Relaxed structures from a DFT study of the Mo vacancy at the 1/2⟨111⟩ screw dislocation in Mo (Im-3m)

They can include metastable forms and reference structures, such as a clean host or a free molecule. Learned potentials proposed many of the starting structures, and made any amorphous part.

The defect in the dipole's cell (Mo692), relaxed in PBEsol with the first 510 atoms held:
692
Lattice="26.8772 -24.396 1.3538 26.8772 24.396 -1.3538 0 0 8.1315" pbc="T T T"
Mo 27.551 21.079 -1.038
Mo 37.763 12.198 -0.619
Mo 18.612 9.994 -0.378
Mo 33.944 9.976 -0.445
Mo 33.944 14.419 -0.445
Mo 18.619 5.584 -0.28
Mo 22.465 7.778 -0.258
Mo 30.125 7.75 -0.296
Mo 26.304 9.98 -0.275
Mo 22.466 12.197 -0.3
Mo 30.128 12.197 -0.337
Mo 26.304 14.414 -0.275
Mo 22.464 16.616 -0.258
Mo 30.125 16.645 -0.294
Mo 30.104 3.303 -0.164
Mo 26.291 5.543 -0.197
Mo 26.291 18.851 -0.195
Mo 30.104 21.093 -0.162
Mo 18.591 1.157 -0.052
Mo 9.552 3.385 -0.087
Mo 22.445 3.35 -0.132
Mo 26.25 1.105 -0.048
Mo 26.25 23.29 -0.046
Mo 9.573 7.785 0.066
Mo 18.54 -3.298 0.217
Mo 14.756 -1.093 0.219
Mo 40.31 7.77 0.152
Mo 13.46 5.582 0.335
Mo 13.452 9.99 0.295
Mo 36.489 9.981 0.348
Mo 36.489 14.414 0.348
Mo 4.481 -1.073 0.375
Mo 50.574 -1.123 0.409
Mo 14.707 -5.544 0.492
Mo 8.275 1.167 0.533
Mo 17.328 7.789 0.514
Mo 32.672 7.75 0.537
Mo 32.672 12.197 0.495
Mo 32.671 16.646 0.538
Mo 4.43 3.369 0.609
Mo 21.183 9.991 0.593
Mo 28.854 9.975 0.601
Mo 25.027 12.197 0.622
Mo 21.183 14.403 0.593
Mo 28.854 14.42 0.602
Mo 10.887 -7.77 0.749
Mo 13.476 1.164 0.683
Mo 17.332 3.379 0.684
Mo 28.844 5.531 0.683
Mo 46.68 5.524 0.719
Mo 21.181 5.573 0.682
Mo 25.023 7.767 0.661
Mo 25.022 16.627 0.661
Mo 28.843 18.864 0.685
Mo 10.882 -3.336 0.824
Mo 28.804 1.088 0.845
Mo 24.998 3.333 0.777
Mo 8.274 5.585 0.841
Mo 24.997 21.062 0.779
Mo 24.946 -1.106 0.948
Mo 21.143 1.14 0.86
Mo 42.856 7.758 0.922
Mo 7.066 -5.528 0.996
Mo 17.288 -1.068 1.019
Mo 24.905 -18.852 1.096
Mo 24.905 -5.544 1.097
Mo 21.092 -3.304 1.065
Mo 12.16 3.405 1.129
Mo 12.16 7.783 1.13
Mo 39.037 9.986 1.128
Mo 32.578 -18.811 1.182
Mo 21.071 -16.646 1.194
Mo 28.732 -16.617 1.158
Mo 24.893 -14.415 1.175
Mo 21.069 -12.198 1.237
Mo 28.731 -12.198 1.2
Mo 24.893 -9.98 1.175
Mo 21.071 -7.75 1.196
Mo 28.732 -7.779 1.159
Mo 7.031 -1.067 1.238
Mo 17.253 -14.42 1.345
Mo 32.585 -14.402 1.279
Mo 17.252 -9.977 1.346
Mo 17.254 -5.528 1.26
Mo 35.217 7.758 1.334
Mo 16.033 9.992 1.327
Mo 35.216 12.198 1.302
Mo 35.217 16.638 1.335
Mo 13.438 -3.337 1.432
Mo 3.176 1.141 1.397
Mo 49.269 1.088 1.41
Mo 16.046 5.584 1.418
Mo 31.4 9.973 1.448
Mo 31.4 14.422 1.449
Mo 13.434 -12.198 1.52
Mo 13.433 -7.771 1.506
Mo 31.394 5.524 1.536
Mo 19.9 7.787 1.502
Mo 23.747 9.985 1.53
Mo 19.897 12.197 1.456
Mo 27.58 12.197 1.513
Mo 23.747 14.409 1.53
Mo 31.394 18.871 1.538
Mo 10.846 1.166 1.581
Mo 6.988 3.379 1.576
Mo 19.891 3.368 1.649
Mo 23.737 5.558 1.61
Mo 27.576 7.757 1.552
Mo 27.576 16.637 1.553
Mo 23.736 18.836 1.611
Mo 16.045 1.166 1.726
Mo 27.551 3.316 1.671
Mo 27.551 21.079 1.672
Mo 27.5 -23.273 1.845
Mo 9.613 -5.544 1.763
Mo 27.5 -1.123 1.845
Mo 23.697 1.122 1.766
Mo 23.645 -21.079 1.938
Mo 23.645 -3.317 1.94
Mo 19.838 -1.074 1.882
Mo 10.861 5.582 1.923
Mo 41.585 9.981 1.909
Mo 27.46 -18.837 2
Mo 27.46 -5.559 2.001
Mo 5.78 -3.297 2.04
Mo 9.564 -1.092 2.039
Mo 23.621 -16.638 2.058
Mo 31.297 -16.608 2.109
Mo 27.449 -14.409 2.081
Mo 23.616 -12.198 2.098
Mo 27.449 -9.986 2.081
Mo 23.62 -7.758 2.059
Mo 19.802 -5.525 2.075
Mo 15.989 -3.308 2.129
Mo 37.763 7.77 2.105
Mo 37.763 12.198 2.091
Mo 19.796 -14.423 2.162
Mo 31.3 -12.198 2.155
Mo 19.796 -9.974 2.163
Mo 1.927 -1.089 2.201
Mo 14.747 7.785 2.193
Mo 35.164 -14.403 2.285
Mo 15.981 -12.198 2.309
Mo 15.98 -7.759 2.277
Mo 51.823 1.105 2.303
Mo 5.729 1.157 2.31
Mo 14.768 3.384 2.347
Mo 18.612 9.994 2.332
Mo 33.944 9.976 2.265
Mo 33.944 14.419 2.266
Mo 47.969 3.303 2.419
Mo 18.619 5.584 2.431
Mo 30.125 7.75 2.415
Mo 26.304 9.98 2.436
Mo 22.466 12.197 2.411
Mo 30.128 12.197 2.373
Mo 26.304 14.414 2.436
Mo 30.125 16.645 2.417
Mo 12.16 -9.986 2.483
Mo 12.16 -5.555 2.483
Mo 12.159 -1.109 2.486
Mo 30.104 3.303 2.546
Mo 26.291 5.543 2.514
Mo 22.465 7.778 2.452
Mo 22.464 16.616 2.452
Mo 26.291 18.851 2.515
Mo 30.104 21.093 2.549
Mo 9.552 3.385 2.624
Mo 22.445 3.35 2.579
Mo 26.25 1.105 2.663
Mo 18.591 1.157 2.659
Mo 26.25 23.29 2.665
Mo 26.199 -21.062 2.832
Mo 8.331 -3.307 2.838
Mo 26.198 -3.333 2.834
Mo 22.392 -1.089 2.766
Mo 9.573 7.785 2.777
Mo 22.353 -18.865 2.926
Mo 30.016 -18.822 2.929
Mo 26.174 -16.628 2.949
Mo 26.174 -7.768 2.95
Mo 22.352 -5.531 2.928
Mo 18.54 -3.298 2.928
Mo 14.756 -1.093 2.93
Mo 40.31 7.77 2.862
Mo 22.342 -14.42 3.009
Mo 30.013 -14.404 3.018
Mo 26.17 -12.198 2.989
Mo 22.342 -9.975 3.01
Mo 30.013 -9.992 3.018
Mo 13.46 5.582 3.046
Mo 13.452 9.99 3.005
Mo 18.525 -16.647 3.072
Mo 33.869 -16.606 3.099
Mo 18.525 -12.198 3.116
Mo 18.525 -7.75 3.074
Mo 4.481 -1.073 3.086
Mo 50.574 -1.123 3.12
Mo 36.489 9.981 3.058
Mo 36.489 14.414 3.059
Mo 14.707 -5.544 3.203
Mo 8.275 1.167 3.243
Mo 17.328 7.789 3.224
Mo 32.672 7.75 3.247
Mo 32.672 12.197 3.205
Mo 32.671 16.646 3.249
Mo 37.745 -14.406 3.317
Mo 14.708 -9.982 3.263
Mo 4.43 3.369 3.32
Mo 21.183 9.991 3.303
Mo 28.854 9.975 3.312
Mo 25.027 12.197 3.332
Mo 21.183 14.403 3.303
Mo 28.854 14.42 3.313
Mo 13.476 1.164 3.394
Mo 17.332 3.379 3.394
Mo 28.844 5.531 3.393
Mo 46.68 5.524 3.429
Mo 21.181 5.573 3.393
Mo 25.023 7.767 3.371
Mo 25.022 16.627 3.372
Mo 28.844 18.864 3.396
Mo 10.887 -7.77 3.459
Mo 10.882 -3.336 3.535
Mo 24.998 3.333 3.488
Mo 24.997 21.062 3.489
Mo 21.143 1.14 3.571
Mo 28.804 1.088 3.556
Mo 8.274 5.585 3.552
Mo 42.856 7.758 3.633
Mo 28.753 -21.045 3.743
Mo 7.066 -5.528 3.707
Mo 17.288 -1.068 3.73
Mo 24.946 -1.106 3.658
Mo 24.905 -18.852 3.806
Mo 24.905 -5.544 3.808
Mo 21.092 -3.304 3.775
Mo 12.16 3.405 3.839
Mo 12.16 7.783 3.84
Mo 39.037 9.986 3.839
Mo 32.578 -18.811 3.893
Mo 21.071 -16.646 3.905
Mo 28.732 -16.617 3.869
Mo 24.893 -14.415 3.885
Mo 21.069 -12.198 3.948
Mo 28.731 -12.198 3.911
Mo 24.893 -9.98 3.886
Mo 21.071 -7.75 3.906
Mo 28.732 -7.779 3.869
Mo 7.031 -1.067 3.949
Mo 32.585 -14.402 3.989
Mo 17.254 -5.528 3.97
Mo 35.217 7.758 4.045
Mo 16.033 9.992 4.037
Mo 35.216 12.198 4.013
Mo 35.217 16.638 4.045
Mo 17.253 -14.42 4.055
Mo 17.253 -9.977 4.056
Mo 13.438 -3.337 4.143
Mo 3.176 1.141 4.108
Mo 49.269 1.088 4.12
Mo 16.046 5.584 4.129
Mo 13.434 -12.198 4.23
Mo 13.433 -7.771 4.217
Mo 31.394 5.524 4.246
Mo 19.9 7.787 4.213
Mo 23.747 9.985 4.24
Mo 31.4 9.973 4.158
Mo 19.897 12.197 4.166
Mo 27.58 12.197 4.223
Mo 23.747 14.409 4.24
Mo 31.4 14.422 4.159
Mo 31.394 18.871 4.248
Mo 10.846 1.166 4.292
Mo 6.988 3.379 4.286
Mo 23.737 5.558 4.321
Mo 27.576 7.757 4.262
Mo 27.576 16.637 4.264
Mo 23.736 18.836 4.321
Mo 16.045 1.166 4.437
Mo 27.551 3.316 4.381
Mo 19.891 3.368 4.359
Mo 27.551 21.079 4.383
Mo 9.613 -5.544 4.473
Mo 23.697 1.122 4.476
Mo 27.5 -23.273 4.556
Mo 23.645 -21.079 4.649
Mo 19.838 -1.074 4.593
Mo 27.5 -1.123 4.556
Mo 10.861 5.582 4.634
Mo 41.585 9.981 4.619
Mo 27.46 -18.837 4.71
Mo 27.46 -5.559 4.711
Mo 23.645 -3.317 4.651
Mo 9.564 -1.092 4.749
Mo 23.621 -16.638 4.768
Mo 31.297 -16.608 4.82
Mo 27.449 -14.409 4.792
Mo 23.616 -12.198 4.809
Mo 27.449 -9.986 4.792
Mo 23.62 -7.758 4.77
Mo 19.802 -5.525 4.785
Mo 5.78 -3.298 4.751
Mo 15.989 -3.308 4.839
Mo 37.763 7.77 4.815
Mo 37.763 12.198 4.802
Mo 19.796 -14.423 4.873
Mo 31.3 -12.198 4.865
Mo 19.796 -9.974 4.874
Mo 1.927 -1.089 4.911
Mo 14.747 7.785 4.903
Mo 35.164 -14.403 4.996
Mo 15.981 -12.198 5.019
Mo 15.98 -7.759 4.987
Mo 51.823 1.105 5.013
Mo 5.729 1.157 5.021
Mo 18.612 9.994 5.043
Mo 33.944 9.976 4.976
Mo 33.944 14.419 4.976
Mo 47.969 3.303 5.129
Mo 14.768 3.384 5.058
Mo 18.619 5.584 5.141
Mo 30.125 7.75 5.125
Mo 26.304 9.98 5.146
Mo 22.466 12.197 5.121
Mo 30.128 12.197 5.084
Mo 26.304 14.414 5.146
Mo 30.125 16.645 5.127
Mo 12.16 -9.986 5.193
Mo 12.16 -5.555 5.193
Mo 12.159 -1.109 5.196
Mo 26.291 5.543 5.224
Mo 22.465 7.778 5.163
Mo 22.464 16.616 5.163
Mo 26.291 18.851 5.226
Mo 30.104 3.303 5.257
Mo 9.552 3.385 5.334
Mo 22.445 3.35 5.289
Mo 30.104 21.093 5.259
Mo 26.25 1.105 5.373
Mo 18.591 1.157 5.369
Mo 26.25 23.29 5.375
Mo 26.199 -21.062 5.543
Mo 8.331 -3.307 5.549
Mo 26.198 -3.333 5.544
Mo 22.392 -1.089 5.476
Mo 9.573 7.785 5.487
Mo 22.353 -18.865 5.636
Mo 30.016 -18.822 5.64
Mo 22.352 -5.531 5.639
Mo 18.54 -3.298 5.638
Mo 14.756 -1.093 5.64
Mo 40.31 7.77 5.573
Mo 26.174 -16.628 5.66
Mo 22.342 -14.42 5.719
Mo 30.013 -14.404 5.729
Mo 26.17 -12.198 5.7
Mo 22.342 -9.975 5.72
Mo 30.013 -9.992 5.729
Mo 26.174 -7.768 5.661
Mo 13.452 9.99 5.716
Mo 18.525 -16.647 5.783
Mo 33.869 -16.606 5.809
Mo 18.525 -12.198 5.827
Mo 18.525 -7.75 5.785
Mo 4.481 -1.073 5.796
Mo 50.574 -1.123 5.83
Mo 13.46 5.582 5.756
Mo 36.489 9.981 5.769
Mo 36.489 14.414 5.769
Mo 14.707 -5.544 5.913
Mo 17.328 7.789 5.935
Mo 32.672 12.197 5.916
Mo 37.745 -14.406 6.027
Mo 14.708 -9.982 5.973
Mo 8.275 1.167 5.954
Mo 4.43 3.369 6.03
Mo 32.672 7.75 5.958
Mo 21.183 9.991 6.014
Mo 28.854 9.975 6.022
Mo 25.027 12.197 6.043
Mo 21.183 14.403 6.014
Mo 28.854 14.42 6.024
Mo 32.671 16.646 5.96
Mo 13.476 1.164 6.105
Mo 17.332 3.379 6.105
Mo 28.844 5.531 6.104
Mo 46.68 5.524 6.14
Mo 21.181 5.573 6.103
Mo 25.023 7.767 6.082
Mo 25.022 16.627 6.083
Mo 28.844 18.864 6.107
Mo 10.887 -7.77 6.17
Mo 10.882 -3.336 6.245
Mo 24.998 3.333 6.198
Mo 24.997 21.062 6.2
Mo 21.143 1.14 6.281
Mo 28.804 1.088 6.266
Mo 8.274 5.585 6.262
Mo 42.856 7.758 6.343
Mo 7.066 -5.528 6.417
Mo 17.288 -1.068 6.44
Mo 24.946 -1.106 6.369
Mo 28.753 -21.045 6.454
Mo 24.905 -18.852 6.517
Mo 24.905 -5.544 6.518
Mo 21.092 -3.304 6.486
Mo 39.037 9.986 6.549
Mo 32.578 -18.811 6.603
Mo 21.071 -16.646 6.615
Mo 28.732 -16.617 6.579
Mo 24.893 -14.415 6.596
Mo 28.731 -12.198 6.621
Mo 24.893 -9.98 6.596
Mo 21.071 -7.75 6.617
Mo 28.732 -7.779 6.58
Mo 12.16 3.405 6.55
Mo 12.16 7.783 6.551
Mo 32.585 -14.402 6.7
Mo 21.069 -12.198 6.658
Mo 17.254 -5.528 6.681
Mo 7.031 -1.067 6.659
Mo 16.033 9.992 6.748
Mo 35.216 12.198 6.724
Mo 17.253 -14.42 6.766
Mo 17.253 -9.977 6.767
Mo 3.176 1.141 6.819
Mo 49.269 1.088 6.83
Mo 16.046 5.584 6.839
Mo 35.217 7.758 6.756
Mo 35.217 16.638 6.756
Mo 13.434 -12.198 6.941
Mo 13.433 -7.771 6.927
Mo 13.438 -3.337 6.854
Mo 19.9 7.787 6.924
Mo 31.4 9.973 6.869
Mo 19.897 12.197 6.877
Mo 27.58 12.197 6.934
Mo 31.4 14.422 6.87
Mo 10.846 1.166 7.003
Mo 6.988 3.379 6.997
Mo 31.394 5.524 6.957
Mo 23.737 5.558 7.032
Mo 27.576 7.757 6.973
Mo 23.747 9.985 6.951
Mo 23.747 14.409 6.951
Mo 27.576 16.637 6.974
Mo 23.736 18.836 7.032
Mo 31.394 18.871 6.959
Mo 16.045 1.166 7.148
Mo 27.551 3.316 7.092
Mo 19.891 3.368 7.07
Mo 9.613 -5.544 7.184
Mo 23.697 1.122 7.187
Mo 27.5 -23.273 7.266
Mo 19.838 -1.074 7.304
Mo 27.5 -1.123 7.266
Mo 10.861 5.582 7.345
Mo 41.585 9.981 7.329
Mo 23.645 -21.079 7.359
Mo 27.46 -18.837 7.421
Mo 27.46 -5.559 7.421
Mo 23.645 -3.317 7.361
Mo 23.621 -16.638 7.479
Mo 31.297 -16.608 7.53
Mo 27.449 -14.409 7.502
Mo 23.616 -12.198 7.519
Mo 27.449 -9.986 7.502
Mo 23.62 -7.758 7.48
Mo 19.802 -5.525 7.496
Mo 5.78 -3.297 7.462
Mo 15.989 -3.308 7.55
Mo 9.564 -1.092 7.46
Mo 37.763 7.77 7.526
Mo 19.796 -14.423 7.583
Mo 31.3 -12.198 7.575
Mo 19.796 -9.974 7.584
Mo 1.927 -1.089 7.622
Mo 14.747 7.785 7.614
Mo 35.164 -14.403 7.705
Mo 15.981 -12.198 7.729
Mo 15.98 -7.759 7.698
Mo 51.823 1.105 7.724
Mo 5.729 1.157 7.732
Mo 47.969 3.303 7.84
Mo 14.768 3.384 7.769
Mo 12.16 -9.986 7.904
Mo 12.16 -5.555 7.904
Mo 12.159 -1.109 7.907
Mo 22.392 -1.089 8.187
Mo 26.199 -21.062 8.253
Mo 22.353 -18.865 8.346
Mo 22.352 -5.531 8.349
Mo 8.33 -3.307 8.26
Mo 26.198 -3.333 8.254
Mo 30.016 -18.822 8.35
Mo 26.174 -16.628 8.37
Mo 22.342 -14.42 8.429
Mo 30.013 -14.404 8.439
Mo 26.17 -12.198 8.41
Mo 22.342 -9.975 8.43
Mo 30.013 -9.992 8.439
Mo 26.174 -7.768 8.371
Mo 18.525 -16.647 8.493
Mo 33.869 -16.606 8.519
Mo 18.525 -12.198 8.537
Mo 18.525 -7.75 8.495
Mo 37.745 -14.406 8.737
Mo 14.708 -9.982 8.684
Mo 28.753 -21.045 9.164
Mo 14.74 12.201 -0.549
Mo 18.61 14.403 -0.375
Mo 44.129 5.525 -0.092
Mo 37.808 -1.261 0.116
Mo 40.31 3.323 0.083
Mo 33.869 -3.382 0.197
Mo 46.758 -3.369 0.307
Mo 42.907 -1.168 0.4
Mo 36.492 5.541 0.405
Mo 37.77 -5.548 0.536
Mo 46.709 1.072 0.533
Mo 17.319 12.2 0.468
Mo 37.747 -9.977 0.602
Mo 36.469 1.052 0.652
Mo 32.66 3.295 0.677
Mo 21.178 18.822 0.689
Mo 41.623 -7.779 0.849
Mo 42.861 3.301 0.78
Mo 32.615 -1.159 0.934
Mo 41.653 -3.377 1.027
Mo 28.755 -3.35 1.026
Mo 45.49 -5.584 1.086
Mo 39.023 1.092 1.125
Mo 39.035 5.55 1.127
Mo 32.584 -5.583 1.166
Mo 36.486 -3.399 1.204
Mo 49.32 -3.35 1.227
Mo 32.586 -9.993 1.274
Mo 45.461 -1.159 1.318
Mo 16.032 14.407 1.331
Mo 36.456 -12.195 1.449
Mo 36.461 -7.758 1.401
Mo 35.211 3.301 1.469
Mo 19.896 16.61 1.508
Mo 41.62 1.092 1.601
Mo 45.414 3.296 1.577
Mo 40.329 -9.984 1.652
Mo 40.341 -5.561 1.697
Mo 31.364 1.071 1.719
Mo 35.174 -1.177 1.847
Mo 44.201 -7.787 1.877
Mo 31.313 -3.368 1.949
Mo 41.582 5.541 1.851
Mo 31.3 -7.786 2.104
Mo 44.197 -3.379 2.058
Mo 40.379 -1.147 2.128
Mo 35.164 -5.574 2.166
Mo 48.017 -1.141 2.222
Mo 37.758 3.325 2.167
Mo 14.739 12.2 2.162
Mo 35.165 -9.99 2.28
Mo 33.945 5.525 2.348
Mo 18.611 14.403 2.335
Mo 44.159 1.067 2.391
Mo 39.037 -12.193 2.482
Mo 39.043 -7.772 2.482
Mo 39.062 -3.399 2.456
Mo 33.92 1.064 2.569
Mo 44.13 5.526 2.618
Mo 30.058 -1.14 2.742
Mo 42.923 -5.584 2.798
Mo 37.73 -1.168 2.823
Mo 40.312 3.332 2.795
Mo 30.019 -5.573 2.921
Mo 33.885 -3.378 2.895
Mo 46.761 -3.367 3.017
Mo 33.877 -12.195 3.142
Mo 33.876 -7.789 3.082
Mo 42.92 -1.161 3.119
Mo 36.491 5.541 3.114
Mo 37.748 -5.562 3.25
Mo 46.712 1.072 3.244
Mo 17.319 12.2 3.18
Mo 37.743 -9.98 3.311
Mo 36.452 1.087 3.36
Mo 32.659 3.295 3.388
Mo 21.177 18.822 3.4
Mo 42.862 3.305 3.495
Mo 41.619 -7.77 3.559
Mo 32.616 -1.159 3.643
Mo 41.634 -3.38 3.736
Mo 28.755 -3.35 3.738
Mo 45.486 -5.581 3.797
Mo 39.037 1.104 3.836
Mo 39.036 5.548 3.839
Mo 32.587 -5.58 3.876
Mo 36.44 -3.379 3.936
Mo 49.318 -3.351 3.937
Mo 32.585 -9.993 3.986
Mo 45.458 -1.16 4.031
Mo 16.031 14.406 4.041
Mo 36.455 -7.769 4.115
Mo 36.457 -12.196 4.16
Mo 35.212 3.306 4.18
Mo 19.897 16.609 4.218
Mo 41.622 1.086 4.313
Mo 45.415 3.295 4.287
Mo 40.33 -9.98 4.364
Mo 40.325 -5.563 4.424
Mo 31.362 1.072 4.43
Mo 44.197 -7.789 4.592
Mo 35.154 -1.16 4.554
Mo 41.583 5.541 4.562
Mo 31.312 -3.367 4.657
Mo 31.3 -7.785 4.813
Mo 44.188 -3.379 4.779
Mo 40.343 -1.17 4.847
Mo 35.15 -5.583 4.875
Mo 48.016 -1.141 4.933
Mo 37.762 3.332 4.881
Mo 14.74 12.201 4.873
Mo 35.165 -9.989 4.99
Mo 18.611 14.402 5.046
Mo 44.154 1.064 5.105
Mo 33.944 5.526 5.059
Mo 39.037 -12.193 5.193
Mo 39.031 -7.772 5.191
Mo 39.013 -3.4 5.221
Mo 33.915 1.067 5.283
Mo 44.129 5.525 5.328
Mo 42.91 -5.575 5.507
Mo 30.057 -1.14 5.453
Mo 37.694 -1.146 5.542
Mo 40.316 3.324 5.509
Mo 30.018 -5.573 5.632
Mo 33.876 -3.379 5.616
Mo 46.761 -3.369 5.725
Mo 33.872 -7.787 5.796
Mo 42.9 -1.178 5.827
Mo 36.492 5.541 5.826
Mo 33.877 -12.195 5.853
Mo 17.321 12.198 5.89
Mo 37.745 -9.984 6.023
Mo 37.732 -5.561 5.977
Mo 46.709 1.071 5.955
Mo 36.454 1.093 6.072
Mo 32.659 3.296 6.098
Mo 21.178 18.822 6.11
Mo 42.862 3.3 6.207
Mo 41.613 -7.76 6.273
Mo 28.754 -3.349 6.448
Mo 32.613 -1.158 6.356
Mo 45.489 -5.584 6.507
Mo 41.587 -3.4 6.468
Mo 39.051 1.092 6.547
Mo 39.037 5.55 6.55
Mo 32.583 -5.583 6.588
Mo 36.419 -3.377 6.645
Mo 49.318 -3.35 6.648
Mo 32.586 -9.992 6.696
Mo 45.459 -1.159 6.741
Mo 16.029 14.41 6.748
Mo 36.451 -7.778 6.825
Mo 36.457 -12.194 6.87
Mo 35.212 3.302 6.896
Mo 19.897 16.608 6.928
Mo 41.605 1.051 7.021
Mo 45.413 3.295 6.998
Mo 40.327 -9.978 7.073
Mo 40.303 -5.549 7.137
Mo 31.365 1.073 7.142
Mo 44.199 -7.784 7.297
Mo 35.168 -1.167 7.274
Mo 41.582 5.54 7.272
Mo 31.315 -3.368 7.368
Mo 31.299 -7.787 7.524
Mo 44.204 -3.382 7.477
Mo 35.156 -5.581 7.59
Mo 40.266 -1.261 7.555
Mo 48.015 -1.142 7.643
Mo 37.764 3.324 7.592
Mo 35.168 -9.985 7.704
Mo 44.152 1.06 7.811
Mo 33.944 5.524 7.768
Mo 39.037 -12.194 7.903
Mo 39.037 -7.769 7.903
Mo 33.922 1.061 7.994
Mo 42.917 -5.581 8.214
Mo 30.059 -1.141 8.163
Mo 30.019 -5.573 8.342
Mo 33.875 -7.784 8.508
Mo 33.876 -12.197 8.562
